Relaxed structures from a DFT study of interstitial O near the interface of orthorhombic HfO2(100) on amorphous SiO2

They can include metastable forms and reference structures, such as a clean host or a free molecule. Learned potentials proposed many of the starting structures, and made any amorphous part.

A periodic cell (Hf50O175Si37), relaxed in HSE06:
262
Lattice="11.2608 0 0 0.0512 11.2991 0 0 0 25.829" pbc="T T T"
O 9.666 7.984 0.028
O 11.177 10.231 0.045
O 6.72 1.102 0.163
O 2.909 6.026 0.155
O 4.982 7.646 0.235
O 9.285 1.927 0.306
O 0.367 6.78 0.334
O 7.271 8.872 0.288
O 4.891 4.167 0.418
O 2.448 10.918 0.413
Hf 2.406 1.837 0.971
Hf 9.095 4.132 0.959
Hf 1.124 4.97 0.953
Hf 3.573 9.305 1.086
Hf 11.265 8.587 1.206
Hf 4.638 5.882 1.307
Hf 6.816 10.707 1.269
Hf 10.432 0.624 1.438
Hf 5.89 2.814 1.357
Hf 8.211 7.395 1.414
O 4.232 1.633 1.806
O 10.886 3.72 1.848
O 8.765 10.733 1.763
O 6.574 6.206 1.887
O 1.873 8.447 1.889
O 7.675 3.346 2.422
O 2.022 3.406 2.437
O 5.319 10.077 2.404
O 0.945 1.109 2.457
O 3.196 5.584 2.647
O 8.87 5.606 2.581
O 4.165 7.89 2.643
O 9.894 7.925 2.567
O 6.471 1.036 2.727
O 11.002 10.208 2.676
O 0.724 6.146 2.948
O 5.292 4.045 3.021
O 7.487 8.661 2.994
O 3.026 10.711 3.038
O 9.774 1.647 3.112
Hf 4.601 0.538 3.609
Hf 0.263 2.86 3.613
Hf 7.041 5.12 3.645
Hf 2.421 7.319 3.607
Hf 9.243 9.682 3.713
Hf 7.927 1.83 4.016
Hf 3.421 4.081 4.011
Hf 10.274 6.299 4.017
Hf 5.64 8.579 3.962
Hf 1.267 10.855 3.981
O 3.492 1.992 4.468
O 10.307 4.244 4.523
O 5.809 6.525 4.48
O 1.25 8.771 4.5
O 8.073 11.081 4.531
O 0.513 1.307 5.02
O 7.274 3.577 5.048
O 5.05 10.338 5.019
O 2.742 5.826 5.106
O 9.532 8.098 5.051
O 1.671 3.561 5.21
O 8.439 5.828 5.2
O 3.926 8.075 5.233
O 10.676 10.362 5.247
O 6.154 1.317 5.302
O 4.656 4.276 5.713
O 0.175 6.537 5.725
O 6.923 8.818 5.679
O 2.456 11.072 5.719
O 9.129 2.047 5.753
Hf 2.291 1.817 6.264
Hf 9.065 4.094 6.28
Hf 4.551 6.347 6.26
Hf 0.068 8.622 6.254
Hf 6.823 10.876 6.266
Hf 10.32 0.651 6.598
Hf 5.828 2.891 6.647
Hf 1.353 5.137 6.646
Hf 8.082 7.422 6.582
Hf 3.635 9.663 6.597
O 6.395 6.229 7.098
O 1.908 8.55 7.124
O 4.106 1.764 7.183
O 10.891 3.986 7.165
O 8.637 10.816 7.161
O 0.824 1.159 7.584
O 9.858 7.955 7.628
O 5.388 10.229 7.636
O 7.6 3.452 7.695
O 3.137 5.666 7.673
O 8.739 5.688 7.815
O 4.259 7.968 7.823
O 10.992 10.198 7.795
O 6.492 1.178 7.936
O 1.976 3.401 7.906
O 0.758 6.263 8.335
O 7.494 8.554 8.319
O 9.735 1.767 8.412
O 5.23 3.965 8.406
O 3.063 10.8 8.361
Hf 2.488 7.432 8.848
Hf 4.716 0.662 8.93
Hf 0.175 2.898 8.925
Hf 6.91 5.223 8.883
Hf 9.185 9.724 8.854
Hf 1.214 10.807 9.132
Hf 10.162 6.419 9.164
Hf 7.895 1.94 9.316
Hf 3.403 4.049 9.318
Hf 5.669 8.698 9.264
O 1.193 8.755 9.638
O 5.658 6.602 9.652
O 10.266 4.354 9.816
O 8.235 11.243 9.933
O 3.515 1.98 9.977
O 0.616 1.244 10.089
O 2.701 5.841 10.223
O 9.549 8.161 10.211
O 5.136 10.458 10.223
O 10.656 10.365 10.324
O 7.262 3.723 10.369
O 8.367 5.975 10.372
O 3.848 8.2 10.481
O 6.148 1.469 10.57
O 1.588 3.553 10.593
O 6.966 8.952 10.931
O 4.618 4.332 11.014
O 11.245 6.567 10.998
O 9.093 2.23 11.128
O 2.242 10.845 11.091
Hf 4.416 6.422 11.39
Hf 0.109 8.661 11.409
Hf 2.153 1.575 11.487
Hf 8.99 4.285 11.47
Hf 9.942 0.442 11.639
Hf 6.7 10.95 11.633
Hf 1.221 5.28 11.819
Hf 8.189 7.568 11.811
Hf 5.853 3.051 12.033
O 6.333 6.419 12.104
O 1.799 8.241 12.27
Hf 3.314 9.506 12.3
O 10.797 4.006 12.503
O 8.432 11.074 12.547
O 0.271 1.514 12.588
O 3.001 5.824 12.792
O 3.451 1.016 12.934
O 9.847 8.196 12.859
O 10.959 10.318 12.887
O 8.702 5.817 12.959
O 5.157 10.38 13.045
O 6.068 1.284 13.074
O 7.385 3.827 13.14
O 4.559 7.788 13.097
O 1.901 3.294 13.23
Si 0.287 2.9 13.394
O 4.531 3.433 13.536
Si 6.036 7.281 13.512
O 7.246 8.291 13.52
Si 4.778 0.536 13.742
O 0.798 5.864 13.727
Si 10.293 9.307 13.978
Si 7.666 5.178 14.058
O 2.687 9.873 14.167
Si 3.17 3.535 14.348
Si 2.269 6.139 14.281
O 6.336 6.031 14.532
O 0.283 8.741 14.812
O 11.073 2.71 14.872
O 2.893 4.911 15.132
O 9.156 9.696 15.06
O 2.522 7.452 15.158
Si 1.858 8.933 15.166
O 4.77 0.691 15.369
O 8.463 4.993 15.437
O 2.906 2.397 15.469
O 0.427 0.32 15.953
Si 11.12 1.804 16.198
Si 4.148 1.854 16.343
O 9.261 7.423 16.336
O 10.745 5.12 16.421
O 5.16 3.127 16.522
Si 9.106 9.025 16.547
O 9.581 1.609 16.618
Si 9.266 5.833 16.56
O 1.774 9.517 16.696
Si 0.537 10.47 17.12
O 0.669 2.636 17.324
O 10.381 9.675 17.328
O 7.588 3.03 17.401
O 7.707 9.277 17.369
O 0.107 5.205 17.709
Si 6.117 3.543 17.756
O 3.703 1.436 17.854
Si 8.81 2.151 17.914
O 8.747 5.518 18.044
O 6.192 5.12 18.137
Si 0.031 3.688 18.363
O 0.735 0.029 18.479
O 8.264 0.887 18.729
O 9.849 3.067 18.77
Si 7.069 8.908 18.836
O 5.617 2.715 19.045
Si 7.449 5.79 18.952
O 7.407 7.372 19.138
O 5.464 8.974 19.159
Si 4.293 1.841 19.328
O 0.886 3.979 19.679
O 1.353 6.702 19.736
O 0.762 9.256 19.863
O 7.754 9.903 19.906
Si 0.4 10.809 19.96
Si 8.572 11.279 20.029
O 4.702 0.492 20.089
O 10.107 10.945 20.243
O 3.395 2.661 20.416
O 7.575 5.113 20.408
Si 1.281 5.285 20.522
Si 1.614 8.091 20.527
O 3.164 8.535 20.47
Si 4.758 8.704 20.611
O 1.095 0.341 21.111
O 2.763 5.091 21.094
O 5.207 4.331 21.216
O 8.085 0.843 21.293
O 5.35 7.392 21.352
Si 3.709 3.868 21.485
Si 4.737 0.147 21.674
Si 6.708 4.622 21.681
O 5.12 9.879 21.671
O 0.248 5.44 21.757
O 0.995 7.936 22.023
O 7.361 3.25 22.206
O 3.335 0.39 22.382
Si 7.306 1.659 22.401
Si 1.763 0.625 22.541
O 5.801 1.082 22.454
Si 0.468 6.63 22.836
O 6.604 5.739 22.856
Si 5.565 6.987 22.905
O 1.483 2.119 23.11
O 3.528 3.591 23.074
O 4.166 6.677 23.642
O 10.373 6.776 23.686
O 1.273 10.882 23.667
O 8.096 1.397 23.79
O 1.667 6.29 23.839
O 6.246 8.201 23.758
Si 2.579 2.812 24.132
Si 2.897 6.972 24.644
O 3.334 1.695 24.99
O 2.736 8.498 25.141
Si 5.907 8.682 25.243
Si 1.161 11.074 25.247
Si 7.917 1.938 25.27
Si 10.17 6.442 25.271
O 1.915 3.568 25.473
O 10.664 4.798 25.515
O 7.433 3.438 25.619
O 5.23 10.105 25.618
O 0.596 1.24 25.76
O 8.625 5.899 25.816

A periodic cell (Hf50O175Si37), relaxed in HSE06:
262
Lattice="11.2608 0 0 0.0512 11.2991 0 0 0 25.829" pbc="T T T"
O 11.156 10.214 0.041
O 6.714 1.074 0.145
O 2.901 5.998 0.128
O 4.967 7.638 0.227
O 9.276 1.889 0.271
O 0.378 6.761 0.286
O 7.265 8.85 0.272
O 4.893 4.149 0.404
O 2.443 10.895 0.365
Hf 9.09 4.102 0.937
Hf 2.395 1.821 0.961
Hf 1.116 4.967 0.978
Hf 3.555 9.27 1.05
Hf 11.254 8.555 1.176
Hf 5.884 2.788 1.339
Hf 4.624 5.863 1.287
Hf 6.804 10.683 1.259
Hf 10.417 0.601 1.434
Hf 8.207 7.361 1.377
O 4.224 1.611 1.792
O 10.875 3.696 1.848
O 8.753 10.708 1.757
O 6.566 6.182 1.864
O 1.861 8.421 1.87
O 7.664 3.319 2.407
O 5.307 10.047 2.39
O 0.932 1.082 2.454
O 2.011 3.372 2.453
O 9.882 7.898 2.533
O 3.169 5.553 2.618
O 8.862 5.58 2.563
O 4.153 7.863 2.634
O 6.458 1.01 2.719
O 10.992 10.178 2.666
O 0.709 6.131 2.93
O 5.281 4.025 3.008
O 7.48 8.627 2.977
O 3.01 10.691 3.02
O 9.761 1.624 3.105
Hf 4.584 0.507 3.594
Hf 0.253 2.832 3.611
Hf 7.033 5.095 3.627
Hf 2.415 7.296 3.597
Hf 9.231 9.652 3.697
Hf 5.635 8.553 3.948
Hf 7.914 1.804 4.011
Hf 3.415 4.055 4
Hf 10.259 6.276 4.007
Hf 1.255 10.83 3.973
O 3.493 1.968 4.465
O 10.303 4.225 4.519
O 5.802 6.497 4.469
O 1.25 8.746 4.492
O 8.068 11.053 4.523
O 0.507 1.28 5.018
O 7.269 3.556 5.039
O 9.531 8.069 5.034
O 5.047 10.314 5.006
O 2.74 5.801 5.09
O 1.669 3.534 5.214
O 8.431 5.805 5.192
O 3.926 8.05 5.234
O 10.671 10.334 5.244
O 6.158 1.294 5.308
O 9.126 2.024 5.746
O 4.652 4.252 5.71
O 0.173 6.511 5.714
O 6.922 8.792 5.668
O 2.454 11.047 5.711
Hf 0.068 8.596 6.247
Hf 2.289 1.791 6.262
Hf 9.061 4.07 6.275
Hf 4.548 6.319 6.255
Hf 6.819 10.848 6.26
Hf 10.316 0.627 6.595
Hf 5.824 2.868 6.647
Hf 1.35 5.112 6.643
Hf 8.078 7.397 6.576
Hf 3.631 9.637 6.595
O 6.389 6.211 7.102
O 1.905 8.523 7.124
O 4.102 1.742 7.181
O 10.889 3.963 7.161
O 8.632 10.793 7.159
O 0.821 1.137 7.583
O 9.854 7.934 7.619
O 5.383 10.205 7.627
O 7.596 3.43 7.695
O 3.133 5.647 7.667
O 8.738 5.666 7.809
O 4.253 7.947 7.839
O 10.991 10.175 7.796
O 6.484 1.159 7.949
O 1.973 3.382 7.917
O 0.758 6.244 8.333
O 7.492 8.532 8.318
O 9.73 1.745 8.409
O 5.227 3.945 8.413
O 3.059 10.779 8.36
Hf 4.708 0.639 8.931
Hf 0.172 2.872 8.924
Hf 6.91 5.199 8.885
Hf 2.488 7.4 8.856
Hf 9.182 9.704 8.852
Hf 1.212 10.784 9.133
Hf 10.162 6.399 9.159
Hf 7.889 1.919 9.325
Hf 3.406 4.019 9.336
Hf 5.673 8.67 9.27
O 1.204 8.735 9.647
O 5.667 6.576 9.675
O 10.273 4.337 9.807
O 8.232 11.221 9.934
O 3.505 1.951 9.973
O 0.614 1.22 10.096
O 2.715 5.814 10.235
O 9.554 8.14 10.209
O 5.145 10.436 10.214
O 10.655 10.344 10.325
O 7.264 3.705 10.382
O 8.369 5.956 10.363
O 3.863 8.169 10.52
O 6.153 1.455 10.605
O 1.593 3.532 10.614
O 6.966 8.926 10.94
O 4.626 4.29 11.04
O 11.247 6.545 10.999
O 9.106 2.211 11.119
O 2.249 10.819 11.104
Hf 4.435 6.381 11.422
Hf 0.105 8.64 11.413
Hf 2.148 1.557 11.496
Hf 9.002 4.266 11.459
Hf 9.944 0.424 11.64
Hf 6.696 10.93 11.639
Hf 1.217 5.262 11.838
Hf 8.192 7.541 11.814
Hf 5.882 3.041 12.091
O 6.354 6.342 12.138
O 1.79 8.207 12.284
Hf 3.312 9.46 12.287
O 10.806 3.989 12.493
O 0.271 1.496 12.605
O 8.428 11.069 12.551
O 2.989 5.807 12.812
O 3.445 1.026 12.942
O 8.758 5.795 12.941
O 9.844 8.188 12.863
O 10.953 10.306 12.888
O 5.137 10.356 13.025
O 6.054 1.261 13.115
O 7.458 3.791 13.189
O 4.596 7.708 13.155
O 1.879 3.285 13.275
Si 0.265 2.883 13.41
O 7.262 8.25 13.521
O 4.533 3.437 13.569
Si 6.082 7.202 13.553
Si 4.751 0.499 13.747
O 0.788 5.842 13.761
Si 10.284 9.301 13.985
Si 7.81 5.138 14.104
O 2.699 9.855 14.158
Si 2.262 6.135 14.303
Si 3.164 3.526 14.373
O 6.481 5.985 14.593
O 0.287 8.756 14.814
O 10.941 2.711 14.859
O 9.156 9.692 15.081
O 2.891 4.906 15.159
O 2.501 7.45 15.185
Si 1.857 8.944 15.173
O 4.697 0.605 15.377
O 8.724 4.968 15.423
O 2.881 2.384 15.485
O 0.377 0.38 15.983
Si 10.996 1.835 16.213
O 9.45 7.425 16.281
Si 4.098 1.777 16.351
O 5.181 2.988 16.507
Si 9.398 5.852 16.615
Si 9.152 8.995 16.562
O 9.473 1.587 16.663
O 1.77 9.576 16.687
O 10.863 5.245 16.976
Si 0.531 10.518 17.136
O 0.505 2.754 17.294
O 7.747 9.146 17.406
O 10.388 9.705 17.354
O 7.565 2.991 17.56
Si 6.05 3.464 17.777
O 3.609 1.399 17.859
Si 8.634 1.898 17.992
Si 11.268 4.088 18.035
O 8.563 5.705 17.96
O 6.055 5.051 18.069
O 0.727 0.077 18.492
O 7.989 0.57 18.619
O 9.883 3.777 18.89
Si 7.276 5.766 18.886
Si 7.034 8.867 18.864
O 5.498 2.679 19.065
O 1.116 4.557 19.079
O 9.654 2.404 19.202
O 7.059 7.309 19.169
O 5.461 9.193 19.212
Si 4.156 1.837 19.343
O 1.554 7.04 19.686
O 7.88 9.677 19.984
Si 0.314 10.976 19.987
Si 8.448 11.177 20.033
O 0.632 9.417 20.05
O 4.558 0.522 20.156
O 10.019 11.157 20.23
O 7.48 5.046 20.31
Si 1.411 5.556 20.292
O 3.248 2.701 20.393
Si 1.651 8.348 20.625
O 3.152 8.935 20.579
Si 4.765 8.914 20.671
O 2.814 5.187 20.966
O 1.015 0.527 21.117
O 7.809 0.76 21.225
O 5.17 4.236 21.24
O 5.232 7.52 21.35
Si 3.63 3.903 21.45
O 0.319 5.576 21.503
Si 6.674 4.601 21.63
Si 4.671 0.25 21.752
O 5.223 10.024 21.771
O 1.073 7.994 22.099
O 7.399 3.271 22.178
O 3.248 0.409 22.438
Si 7.228 1.687 22.378
O 5.67 1.273 22.507
Si 1.68 0.688 22.563
O 6.572 5.78 22.739
Si 0.504 6.613 22.753
Si 5.527 7.017 22.858
O 3.39 3.669 23.038
O 1.398 2.158 23.174
O 4.161 6.657 23.628
O 10.403 6.678 23.618
O 1.181 10.9 23.644
O 8.055 1.377 23.742
O 6.236 8.189 23.745
O 1.673 6.203 23.775
Si 2.532 2.851 24.143
Si 2.87 6.927 24.605
O 3.324 1.735 24.973
O 2.705 8.454 25.109
Si 7.905 1.907 25.236
Si 10.181 6.402 25.221
Si 5.898 8.665 25.228
Si 1.131 11.062 25.232
O 1.893 3.565 25.512
O 10.665 4.769 25.516
O 7.427 3.407 25.596
O 5.22 10.087 25.604
O 0.585 1.224 25.768
O 8.626 5.866 25.782
O 9.669 7.944 25.803

A periodic cell (Hf50O175Si37, charge -1, net moment 1 μB), relaxed in HSE06:
262
Lattice="11.2608 0 0 0.0512 11.2991 0 0 0 25.829" pbc="T T T"
O 11.146 10.272 0.023
O 6.703 1.133 0.101
O 2.864 6.056 0.131
O 9.245 1.936 0.248
O 4.909 7.708 0.216
O 0.326 6.789 0.311
O 7.219 8.891 0.294
O 4.858 4.187 0.428
O 2.427 10.96 0.383
Hf 2.403 1.864 0.938
Hf 9.069 4.128 0.907
Hf 1.079 4.977 0.913
Hf 3.53 9.34 1.089
Hf 11.251 8.61 1.155
Hf 6.798 10.762 1.224
Hf 5.894 2.823 1.316
Hf 4.607 5.924 1.257
Hf 10.401 0.654 1.397
Hf 8.197 7.406 1.383
O 8.742 10.737 1.74
O 4.228 1.631 1.784
O 10.864 3.716 1.817
O 6.544 6.22 1.859
O 1.838 8.461 1.905
O 0.928 1.12 2.434
O 2.014 3.423 2.425
O 7.674 3.358 2.402
O 5.342 10.09 2.403
O 9.899 7.931 2.527
O 3.231 5.598 2.648
O 8.852 5.621 2.558
O 4.143 7.922 2.641
O 6.47 1.058 2.698
O 10.985 10.223 2.651
O 0.725 6.132 2.937
O 5.302 4.005 3.037
O 7.498 8.618 3.011
O 3.021 10.711 3.003
O 9.76 1.655 3.093
Hf 4.602 0.541 3.581
Hf 0.261 2.863 3.584
Hf 7.028 5.119 3.616
Hf 2.41 7.316 3.597
Hf 9.235 9.679 3.685
Hf 5.64 8.58 3.946
Hf 7.921 1.838 3.996
Hf 3.428 4.077 3.99
Hf 10.264 6.298 3.988
Hf 1.253 10.859 3.951
O 3.484 1.983 4.452
O 10.3 4.243 4.505
O 5.802 6.519 4.472
O 1.253 8.776 4.497
O 8.067 11.08 4.513
O 0.509 1.306 4.997
O 7.277 3.581 5.039
O 9.537 8.095 5.03
O 5.046 10.339 5.005
O 2.742 5.821 5.099
O 1.671 3.555 5.201
O 8.437 5.827 5.19
O 3.93 8.07 5.235
O 10.673 10.359 5.232
O 6.154 1.318 5.29
O 9.126 2.042 5.742
O 4.652 4.267 5.712
O 0.174 6.529 5.709
O 6.921 8.814 5.678
O 2.452 11.064 5.699
Hf 2.291 1.808 6.245
Hf 0.07 8.614 6.237
Hf 9.065 4.091 6.264
Hf 4.553 6.338 6.251
Hf 6.821 10.871 6.25
Hf 10.317 0.643 6.582
Hf 5.83 2.886 6.638
Hf 1.355 5.128 6.632
Hf 8.083 7.413 6.568
Hf 3.632 9.656 6.585
O 6.395 6.221 7.1
O 1.908 8.539 7.123
O 4.107 1.754 7.171
O 10.891 3.976 7.155
O 8.635 10.803 7.154
O 0.821 1.15 7.562
O 9.858 7.943 7.616
O 5.387 10.22 7.62
O 7.604 3.442 7.691
O 3.138 5.657 7.667
O 8.74 5.678 7.811
O 4.258 7.96 7.832
O 10.991 10.187 7.786
O 6.495 1.17 7.934
O 1.978 3.392 7.906
O 0.761 6.25 8.329
O 7.497 8.541 8.318
O 9.736 1.752 8.407
O 5.234 3.952 8.408
O 3.064 10.794 8.352
Hf 2.495 7.408 8.849
Hf 9.189 9.707 8.845
Hf 4.718 0.65 8.918
Hf 0.178 2.88 8.914
Hf 6.916 5.205 8.882
Hf 1.216 10.786 9.12
Hf 10.168 6.398 9.159
Hf 7.897 1.925 9.32
Hf 3.409 4.028 9.326
Hf 5.677 8.678 9.263
O 1.202 8.736 9.634
O 5.672 6.584 9.666
O 10.272 4.332 9.814
O 8.241 11.223 9.937
O 3.518 1.958 9.969
O 0.637 1.225 10.068
O 2.715 5.819 10.229
O 9.557 8.14 10.203
O 5.15 10.443 10.204
O 10.662 10.348 10.322
O 7.272 3.705 10.377
O 8.378 5.951 10.376
O 3.865 8.177 10.507
O 6.158 1.456 10.586
O 1.599 3.533 10.606
O 6.969 8.923 10.939
O 4.633 4.3 11.023
O 11.258 6.538 10.993
O 9.102 2.202 11.129
O 2.244 10.811 11.093
Hf 4.433 6.389 11.409
Hf 0.113 8.636 11.402
Hf 2.155 1.549 11.483
Hf 9 4.26 11.477
Hf 9.93 0.406 11.648
Hf 6.694 10.927 11.632
Hf 1.219 5.251 11.839
Hf 8.194 7.53 11.817
Hf 5.88 3.039 12.072
O 6.351 6.34 12.127
O 1.8 8.204 12.269
Hf 3.312 9.468 12.298
O 10.805 3.972 12.504
O 0.277 1.475 12.568
O 8.42 11.053 12.559
O 2.998 5.793 12.802
O 9.87 8.138 12.845
O 3.442 0.982 12.929
O 10.943 10.273 12.895
O 8.743 5.776 12.976
O 5.152 10.344 13.027
O 6.05 1.254 13.089
O 4.593 7.713 13.136
O 7.439 3.783 13.188
O 1.873 3.261 13.264
Si 0.26 2.847 13.404
O 4.522 3.412 13.535
Si 6.074 7.197 13.543
O 7.262 8.236 13.515
Si 4.76 0.49 13.745
O 0.803 5.829 13.759
Si 10.314 9.231 13.986
Si 7.779 5.12 14.133
O 2.708 9.83 14.174
Si 2.28 6.11 14.3
Si 3.163 3.499 14.358
O 6.441 5.977 14.582
O 10.921 2.606 14.833
O 0.322 8.686 14.8
O 2.905 4.877 15.146
O 9.172 9.537 15.078
O 2.542 7.419 15.182
Si 1.881 8.905 15.191
O 4.719 0.605 15.369
O 2.891 2.347 15.45
O 8.62 4.926 15.491
O 0.399 0.263 15.937
Si 11.038 1.726 16.194
Si 4.097 1.77 16.351
O 9.442 7.281 16.439
O 5.156 2.992 16.543
Si 9.162 8.88 16.577
O 9.54 1.465 16.711
Si 9.347 5.697 16.74
O 1.778 9.508 16.712
O 10.764 4.971 17.02
Si 0.522 10.448 17.141
O 0.625 2.646 17.216
O 7.724 9.101 17.319
O 10.4 9.607 17.343
O 7.552 2.85 17.499
O 3.568 1.378 17.834
Si 6.079 3.361 17.826
Si 8.791 2 18.05
Si 11.12 3.784 18.082
O 8.612 5.457 18.141
O 6.097 4.928 18.212
O 0.665 0.057 18.474
O 9.853 3.016 18.739
Si 7.115 8.817 18.823
O 8.276 0.727 18.875
Si 7.297 5.674 19.033
O 5.522 2.524 19.076
O 7.108 7.247 19.078
O 5.564 9.189 19.201
Si 4.129 1.767 19.331
O 0.781 4.354 19.253
O 1.425 6.896 19.643
O 8.11 9.583 19.821
O 0.705 9.345 19.92
Si 0.395 10.909 20.001
O 4.391 0.4 20.102
Si 8.576 11.091 20.19
Si 1.237 5.441 20.325
O 3.28 2.684 20.381
O 3.183 8.766 20.432
O 7.477 5.114 20.527
Si 1.663 8.234 20.522
O 10.156 11.118 20.455
Si 4.789 8.896 20.614
O 2.666 5.1 20.948
O 8.302 2.382 20.967
O 1.24 0.407 21.068
O 5.12 4.391 21.187
O 5.273 7.524 21.325
Si 3.625 3.911 21.418
O 7.759 0.209 21.51
O 0.207 5.565 21.58
Si 4.733 0.259 21.693
O 5.178 9.997 21.735
Si 6.587 4.652 21.813
O 1.089 7.972 22.025
O 5.749 1.368 22.22
Si 7.387 1.743 22.189
O 3.376 0.435 22.531
Si 1.798 0.657 22.548
O 7.128 3.4 22.615
Si 0.457 6.657 22.756
O 6.449 5.862 22.892
Si 5.46 7.122 22.874
O 3.415 3.702 23.023
O 1.455 2.134 23.127
O 4.048 6.842 23.602
O 10.362 6.788 23.628
O 1.239 10.904 23.639
O 8.09 1.418 23.687
O 6.174 8.304 23.746
O 1.598 6.267 23.819
Si 2.554 2.868 24.104
Si 2.792 7.02 24.626
O 3.35 1.788 24.981
Si 7.888 1.966 25.144
Si 10.143 6.46 25.216
O 2.591 8.528 25.178
Si 5.856 8.74 25.236
Si 1.134 11.105 25.216
O 1.877 3.599 25.457
O 10.634 4.81 25.474
O 7.409 3.454 25.606
O 5.179 10.157 25.632
O 0.583 1.272 25.741
O 8.606 5.917 25.786
O 9.639 8.007 25.81
